Relaxed structures: Pm-3m Sr3BiN(110) on I-42d CuInSe2(101)

3 cells of Sr3BiN(110) on 3 of CuInSe2(101), with [1-10] along [11-1]; the film is strained by +1.5% and −3.6% in the plane and +0.7% along its normal. The learned potential PET-MAD placed the film on the substrate, for up to three pairs of terminations. DFT then relaxed up to 6 Å on each side of the interface, with the rest of the substrate held and the rest of the film rigid, and the same atoms of each slab alone.

The interface (18 Bi, 30 Cu, 30 In, 18 N, 60 Se and 54 Sr atoms), relaxed in r2SCAN+rVV10:
210
Lattice="-2.893 6.4874 0 -14.4651 -6.4874 0 0 0 61.44" pbc="T T F"
Se -12.857 -4.429 6.782
Se -9.964 2.059 6.782
Se -4.178 2.059 6.782
Cu -14.464 -5.808 7.556
Cu -11.571 0.68 7.556
Cu -5.785 0.68 7.556
Cu -14.17 -3.112 8.151
Cu -8.384 -3.112 8.151
Cu -5.491 3.376 8.151
Se -13.161 -0.758 8.33
Se -7.375 -0.758 8.33
Se -4.482 5.729 8.33
In -11.69 -5.101 8.974
In -8.797 1.387 8.974
In -3.011 1.387 8.974
Se -15.82 -3.203 9.789
Se -10.034 -3.203 9.789
Se -7.141 3.284 9.789
In -11.594 -1.179 10.378
In -5.808 -1.179 10.378
In -2.915 5.309 10.378
Se -13.01 -5.686 11.18
Se -10.117 0.802 11.18
Se -4.331 0.802 11.18
Cu -14.465 -3.834 11.672
Cu -8.679 -3.834 11.672
Cu -5.786 2.654 11.672
Se -13.193 -1.889 12.32
Se -7.407 -1.889 12.32
Se -4.514 4.598 12.32
Cu -14.465 0.055 12.967
Cu -8.679 0.055 12.967
Cu -2.893 0.055 12.967
Se -13.019 1.922 13.458
Se -7.233 1.922 13.458
Se -1.447 1.921 13.458
In -11.572 -2.544 14.262
In -5.786 -2.544 14.262
In -2.893 3.944 14.262
Se -15.737 -0.599 14.909
Se -9.951 -0.599 14.909
Se -4.165 -0.599 14.909
In -14.465 -5.142 15.557
In -11.572 1.345 15.557
In -5.786 1.345 15.557
Se -13.019 -3.12 16.36
Se -7.233 -3.12 16.36
Se -4.34 3.368 16.36
Cu -14.465 -1.253 16.851
Cu -8.679 -1.253 16.851
Cu -2.893 -1.253 16.851
Se -13.193 0.691 17.499
Se -7.407 0.691 17.499
Se -1.621 0.691 17.499
Cu -11.572 -3.852 18.146
Cu -8.679 2.635 18.146
Cu -2.893 2.635 18.146
Se -15.912 -1.986 18.637
Se -10.126 -1.986 18.637
Se -7.233 4.502 18.637
In -14.465 -6.451 19.441
In -11.572 0.037 19.441
In -5.786 0.037 19.441
Se -12.844 -4.506 20.088
Se -9.951 1.981 20.088
Se -4.165 1.981 20.088
In -14.465 -2.562 20.735
In -8.679 -2.562 20.735
In -5.786 3.926 20.735
Se -13.019 -0.54 21.539
Se -7.233 -0.54 21.539
Se -1.447 -0.54 21.539
Cu -11.572 -5.16 22.03
Cu -8.679 1.327 22.03
Cu -2.893 1.327 22.03
Se -10.3 -3.216 22.677
Se -7.407 3.271 22.677
Se -1.621 3.271 22.677
Cu -11.572 -1.272 23.325
Cu -5.786 -1.272 23.325
Cu -2.893 5.216 23.325
Se -15.912 0.595 23.816
Se -10.126 0.595 23.816
Se -4.34 0.595 23.816
In -14.465 -3.87 24.619
In -8.679 -3.87 24.619
In -5.786 2.617 24.619
Se -12.844 -1.926 25.267
Se -7.058 -1.926 25.267
Se -4.165 4.561 25.267
In -14.465 0.018 25.914
In -8.679 0.018 25.914
In -2.893 0.018 25.914
Se -7.25 2.037 26.718
Se -1.456 2.044 26.69
Se -10.109 -4.451 26.762
Cu -2.912 3.887 27.221
Cu -11.669 -2.604 27.312
Cu -8.755 3.834 27.298
Se -16.07 -0.658 27.844
Se -10.325 -0.609 27.793
Se -4.625 -0.621 27.753
Cu -14.574 -5.316 28.477
Cu -5.803 1.352 28.544
Cu -11.492 1.382 28.613
Se -4.333 3.176 28.988
Se -13.175 -3.431 29.087
Se -9.856 3.002 29.306
In -2.887 -1.256 29.557
In -8.647 -1.47 29.674
In -14.481 -1.29 29.835
In -10.65 -3.475 29.879
Se -1.592 0.87 30.326
Se -6.968 0.368 30.482
Se -12.737 0.527 30.608
In -3.391 2.657 31.541
Se -16.232 -1.475 31.696
In -8.504 2.047 31.7
Se -6.971 4.341 31.689
Se -10.029 -2.258 32.34
Sr -11.917 -5.18 32.884
Sr -6.94 -1.771 32.915
Sr -1.73 -0.445 33.062
N -9.221 2.3 33.638
Sr -11.297 0.599 33.734
Sr -6.036 2.925 34.214
Sr -15.884 -1.567 34.659
N -13.671 -0.031 34.652
N -4.002 4.243 34.794
Bi -14.491 -4.682 35.011
Bi -9.672 -2.336 35.12
Bi -4.885 -0.24 35.064
Sr -12.796 -1.816 36.351
Sr -3.194 2.373 36.41
Sr -14.231 1.387 36.545
Sr -9.47 3.516 36.462
Sr -7.976 0.266 36.567
Sr -4.646 5.649 36.642
N -7.327 -1.346 38.291
Sr -14.514 -4.534 38.386
N -12.097 -3.441 38.432
Sr -4.888 -0.245 38.438
Bi -6.378 2.968 38.428
Sr -9.735 -2.394 38.496
Bi -15.965 -1.329 38.473
N -2.5 0.846 38.455
Bi -11.116 0.867 38.453
Sr -11.397 -5.11 40.233
Sr -6.575 -2.947 40.233
Sr -12.843 -1.866 40.233
Sr -1.753 -0.785 40.233
Sr -8.021 0.296 40.233
Sr -3.2 2.459 40.233
Bi -14.531 -4.569 42.087
Bi -9.709 -2.407 42.087
Sr -15.977 -1.326 42.087
N -13.566 -0.244 42.087
Bi -4.887 -0.244 42.087
Sr -11.156 0.837 42.087
N -8.745 1.918 42.087
Sr -6.334 2.999 42.087
N -3.923 4.08 42.087
Sr -11.397 -5.11 43.942
Sr -6.575 -2.947 43.942
Sr -12.843 -1.866 43.942
Sr -1.753 -0.785 43.942
Sr -8.021 0.296 43.942
Sr -3.2 2.459 43.942
Sr -14.531 -4.569 45.796
N -12.12 -3.488 45.796
Sr -9.709 -2.407 45.796
Bi -15.977 -1.326 45.796
N -7.298 -1.326 45.796
Sr -4.887 -0.244 45.796
Bi -11.156 0.837 45.796
N -2.477 0.837 45.796
Bi -6.334 2.999 45.796
Sr -11.397 -5.11 47.651
Sr -6.575 -2.947 47.651
Sr -12.843 -1.866 47.651
Sr -1.753 -0.785 47.651
Sr -8.021 0.296 47.651
Sr -3.2 2.459 47.651
Bi -14.531 -4.569 49.505
Bi -9.709 -2.407 49.505
Sr -15.977 -1.326 49.505
N -13.566 -0.244 49.505
Bi -4.887 -0.244 49.505
Sr -11.156 0.837 49.505
N -8.745 1.918 49.505
Sr -6.334 2.999 49.505
N -3.923 4.08 49.505
Sr -12.785 -1.998 51.18
Sr -7.963 0.165 51.18
Sr -3.141 2.327 51.18
Sr -14.236 1.257 51.549
Sr -9.414 3.42 51.549
Sr -4.592 5.582 51.549
Bi -15.92 -1.459 53.072
Bi -11.098 0.704 53.072
Bi -6.277 2.866 53.072
N -12.193 -3.337 53.214
N -7.372 -1.175 53.214
N -2.55 0.988 53.214
Sr -14.44 -4.763 53.279
Sr -9.619 -2.6 53.279
Sr -4.797 -0.438 53.279
Sr -12.945 -1.648 54.621
Sr -8.123 0.514 54.621
Sr -3.301 2.677 54.621

The strained slab of Pm-3m Sr3BiN(110) alone (18 Bi, 18 N and 54 Sr atoms), relaxed in r2SCAN+rVV10:
90
Lattice="-2.893 6.4874 0 -14.4651 -6.4874 0 0 0 34.56" pbc="T T F"
Sr -11.511 -4.873 6.614
Sr -6.692 -2.705 6.612
Sr -1.87 -0.545 6.612
Sr -15.904 -1.49 7.956
N -13.658 -0.071 8.027
Sr -11.076 0.675 7.961
N -8.835 2.097 8.024
Sr -6.26 2.833 7.957
N -4.015 4.257 8.025
Bi -14.488 -4.683 8.158
Bi -9.666 -2.52 8.158
Bi -4.845 -0.357 8.157
Sr -12.804 -1.968 9.668
Sr -7.98 0.198 9.679
Sr -3.157 2.36 9.675
Sr -14.244 1.263 10.06
Sr -9.422 3.431 10.057
Sr -4.601 5.588 10.057
Sr -14.554 -4.523 11.721
N -12.144 -3.451 11.727
Sr -9.736 -2.362 11.719
Bi -15.976 -1.343 11.75
N -7.322 -1.286 11.726
Sr -4.909 -0.198 11.721
N -2.501 0.875 11.727
Bi -6.332 2.983 11.749
Bi -11.152 0.822 11.751
Sr -11.416 -5.077 13.56
Sr -6.594 -2.914 13.56
Sr -12.863 -1.833 13.56
Sr -1.773 -0.752 13.56
Sr -8.041 0.33 13.56
Sr -3.219 2.492 13.56
Bi -14.55 -4.536 15.414
Bi -9.728 -2.374 15.414
Sr -15.997 -1.292 15.414
N -13.586 -0.211 15.414
Bi -4.907 -0.211 15.414
Sr -11.175 0.87 15.414
N -8.764 1.951 15.414
Sr -6.353 3.033 15.414
N -3.942 4.114 15.414
Sr -11.416 -5.077 17.269
Sr -6.594 -2.914 17.269
Sr -12.863 -1.833 17.269
Sr -1.773 -0.752 17.269
Sr -8.041 0.33 17.269
Sr -3.219 2.492 17.269
Sr -14.55 -4.536 19.123
N -12.139 -3.455 19.123
Sr -9.728 -2.374 19.123
Bi -15.997 -1.292 19.123
N -7.317 -1.292 19.123
Sr -4.907 -0.211 19.123
Bi -11.175 0.87 19.123
N -2.496 0.87 19.123
Bi -6.353 3.033 19.123
Sr -11.416 -5.077 20.978
Sr -6.594 -2.914 20.978
Sr -12.863 -1.833 20.978
Sr -1.773 -0.752 20.978
Sr -8.041 0.33 20.978
Sr -3.219 2.492 20.978
Bi -14.55 -4.536 22.832
Bi -9.728 -2.374 22.832
Sr -15.997 -1.292 22.832
N -13.586 -0.211 22.832
Bi -4.907 -0.211 22.832
Sr -11.175 0.87 22.832
N -8.764 1.951 22.832
Sr -6.353 3.033 22.832
N -3.942 4.114 22.832
Sr -12.804 -1.964 24.507
Sr -7.982 0.198 24.507
Sr -3.16 2.361 24.507
Sr -14.255 1.291 24.876
Sr -9.434 3.453 24.876
Sr -4.612 5.615 24.876
Bi -15.939 -1.426 26.399
Bi -11.118 0.737 26.399
Bi -6.296 2.899 26.399
N -12.213 -3.304 26.541
N -7.391 -1.142 26.541
N -2.569 1.021 26.541
Sr -14.46 -4.73 26.606
Sr -9.638 -2.567 26.606
Sr -4.816 -0.405 26.606
Sr -12.964 -1.615 27.948
Sr -8.142 0.548 27.948
Sr -3.321 2.71 27.948

The interface (18 Bi, 30 Cu, 30 In, 18 N, 60 Se and 54 Sr atoms), relaxed in r2SCAN+rVV10:
210
Lattice="-2.893 6.4874 0 -14.4651 -6.4874 0 0 0 61.44" pbc="T T F"
Se -13.08 -0.687 6.848
Se -7.294 -0.687 6.848
Se -4.401 5.8 6.848
Se -15.65 -3.128 8.016
Se -9.864 -3.128 8.016
Se -6.971 3.359 8.016
In -14.028 1.174 8.224
In -8.242 1.174 8.224
In -2.456 1.174 8.224
In -11.549 -1.331 8.79
In -5.763 -1.331 8.79
In -2.87 5.156 8.79
Se -13.145 -5.708 9.751
Se -10.252 0.78 9.751
Se -4.466 0.78 9.751
Cu -14.609 -3.773 10.073
Cu -8.823 -3.773 10.073
Cu -5.93 2.715 10.073
Se -13.173 -1.92 10.786
Se -7.387 -1.92 10.786
Se -4.494 4.567 10.786
Cu -14.447 0.029 11.415
Cu -8.661 0.029 11.415
Cu -2.875 0.029 11.415
Se -13.031 1.921 11.942
Se -7.245 1.921 11.942
Se -1.458 1.921 11.942
In -11.572 -2.544 12.737
In -5.786 -2.544 12.737
In -2.893 3.944 12.737
Se -15.737 -0.599 13.384
Se -9.951 -0.599 13.384
Se -4.165 -0.599 13.384
In -14.465 -5.142 14.032
In -11.572 1.345 14.032
In -5.786 1.345 14.032
Se -13.019 -3.12 14.835
Se -7.233 -3.12 14.835
Se -4.34 3.368 14.835
Cu -14.465 -1.253 15.326
Cu -8.679 -1.253 15.326
Cu -2.893 -1.253 15.326
Se -13.193 0.691 15.974
Se -7.407 0.691 15.974
Se -1.621 0.691 15.974
Cu -11.572 -3.852 16.621
Cu -8.679 2.635 16.621
Cu -2.893 2.635 16.621
Se -15.912 -1.986 17.112
Se -10.126 -1.986 17.112
Se -7.233 4.502 17.112
In -14.465 -6.451 17.916
In -11.572 0.037 17.916
In -5.786 0.037 17.916
Se -12.844 -4.506 18.563
Se -9.951 1.981 18.563
Se -4.165 1.981 18.563
In -14.465 -2.562 19.21
In -8.679 -2.562 19.21
In -5.786 3.926 19.21
Se -13.019 -0.54 20.014
Se -7.233 -0.54 20.014
Se -1.447 -0.54 20.014
Cu -11.572 -5.16 20.505
Cu -8.679 1.327 20.505
Cu -2.893 1.327 20.505
Se -10.3 -3.216 21.152
Se -7.407 3.271 21.152
Se -1.621 3.271 21.152
Cu -11.572 -1.272 21.8
Cu -5.786 -1.272 21.8
Cu -2.893 5.216 21.8
Se -15.912 0.595 22.291
Se -10.126 0.595 22.291
Se -4.34 0.595 22.291
In -14.465 -3.87 23.095
In -8.679 -3.87 23.095
In -5.786 2.617 23.095
Se -12.844 -1.926 23.742
Se -7.058 -1.926 23.742
Se -4.165 4.561 23.742
In -14.465 0.018 24.389
In -8.679 0.018 24.389
In -2.893 0.018 24.389
Se -10.126 -4.447 25.193
Se -7.233 2.041 25.193
Se -1.447 2.041 25.193
Cu -11.572 -2.58 25.684
Cu -5.786 -2.58 25.684
Cu -2.893 3.907 25.684
Se -16.086 -0.636 26.331
Se -10.3 -0.636 26.331
Se -4.514 -0.636 26.331
Cu -5.738 1.346 26.938
Cu -14.475 -5.197 26.982
Cu -11.582 1.298 26.981
Se -13.107 -3.255 27.374
Se -10.081 3.116 27.456
Se -4.305 3.186 27.494
In -8.66 -1.371 28.229
In -2.884 -1.293 28.251
In -14.569 -1.302 28.375
Se -6.978 0.524 28.83
Se -12.942 0.735 28.909
Se -1.376 0.733 28.899
In -11.75 -3.81 29.489
In -8.581 2.472 29.543
In -2.982 2.729 29.726
Cu -5.279 0.028 30.334
Cu -17.002 0.112 30.305
Se -10.226 -1.788 30.41
Cu -11.266 0.626 30.494
Se -7.04 4.458 30.461
Se -15.802 -1.859 30.672
Cu -8.58 -3.236 31.067
Se -13.31 -4.399 31.452
Se -4.442 1.77 31.647
Se -9.809 1.882 31.782
Cu -5.765 3.648 32.412
Cu -15.773 -0.156 32.454
Sr -1.61 0.699 32.962
Sr -6.133 -1.648 33.163
Sr -10.853 -3.907 33.264
Sr -14.198 -2.894 34.357
Sr -9.496 -0.681 34.408
N -11.663 -2.16 34.699
N -6.922 -0.002 34.725
Sr -4.669 1.383 34.718
N -1.999 2.195 34.725
Bi -6.039 4.618 34.806
Bi -15.644 0.233 34.967
Bi -10.896 2.503 35.019
Sr -7.782 1.862 36.347
Sr -2.831 4.019 36.31
Sr -12.503 -0.311 36.377
Sr -1.364 0.804 36.627
Sr -11.075 -3.492 36.704
Sr -6.387 -1.388 36.694
Bi -14.167 -3.105 38.424
Sr -15.595 0.087 38.428
N -13.217 1.189 38.402
Bi -4.534 1.224 38.382
N -8.374 3.368 38.397
Sr -5.964 4.432 38.356
N -3.555 5.516 38.382
Bi -9.382 -0.915 38.454
Sr -10.797 2.265 38.451
Sr -11.036 -3.665 40.229
Sr -6.215 -1.502 40.229
Sr -12.483 -0.421 40.229
Sr -1.393 0.66 40.229
Sr -7.661 1.741 40.229
Sr -2.839 3.904 40.229
Sr -14.17 -3.124 42.083
N -11.759 -2.043 42.083
Sr -9.349 -0.962 42.083
Bi -15.617 0.12 42.083
N -6.938 0.12 42.083
Sr -4.527 1.201 42.083
Bi -10.795 2.282 42.083
N -2.116 2.282 42.083
Bi -5.973 4.445 42.083
Sr -11.036 -3.665 43.938
Sr -6.215 -1.502 43.938
Sr -12.483 -0.421 43.938
Sr -1.393 0.66 43.938
Sr -7.661 1.741 43.938
Sr -2.839 3.904 43.938
Bi -14.17 -3.124 45.792
Bi -9.349 -0.962 45.792
Sr -15.617 0.12 45.792
N -13.206 1.201 45.792
Bi -4.527 1.201 45.792
Sr -10.795 2.282 45.792
N -8.384 3.363 45.792
Sr -5.973 4.445 45.792
N -3.563 5.526 45.792
Sr -11.036 -3.665 47.647
Sr -6.215 -1.502 47.647
Sr -12.483 -0.421 47.647
Sr -1.393 0.66 47.647
Sr -7.661 1.741 47.647
Sr -2.839 3.904 47.647
Sr -14.17 -3.124 49.501
N -11.759 -2.043 49.501
Sr -9.349 -0.962 49.501
Bi -15.617 0.12 49.501
N -6.938 0.12 49.501
Sr -4.527 1.201 49.501
Bi -10.795 2.282 49.501
N -2.116 2.282 49.501
Bi -5.973 4.445 49.501
Sr -12.542 -0.29 51.176
Sr -7.72 1.873 51.176
Sr -2.898 4.035 51.176
Sr -11.09 -3.545 51.545
Sr -6.268 -1.382 51.545
Sr -1.447 0.78 51.545
Bi -14.228 -2.991 53.068
Bi -9.406 -0.828 53.068
Bi -4.584 1.334 53.068
N -13.133 1.05 53.209
N -8.311 3.212 53.209
N -3.489 5.375 53.209
Sr -15.707 0.313 53.275
Sr -10.886 2.476 53.275
Sr -6.064 4.638 53.275
Sr -12.381 -0.639 54.617
Sr -7.56 1.523 54.617
Sr -2.738 3.686 54.617
